Relaxed crystal structures

Cr3RhN (Pm-3m), no spin, relaxed in r2SCAN:
{"group": "Pm-3m", "cell": {"a": 3.784}, "sites": [["Cr", "3c", 0, 0.5, 0.5], ["Rh", "1a", 0, 0, 0], ["N", "1b", 0.5, 0.5, 0.5]]}
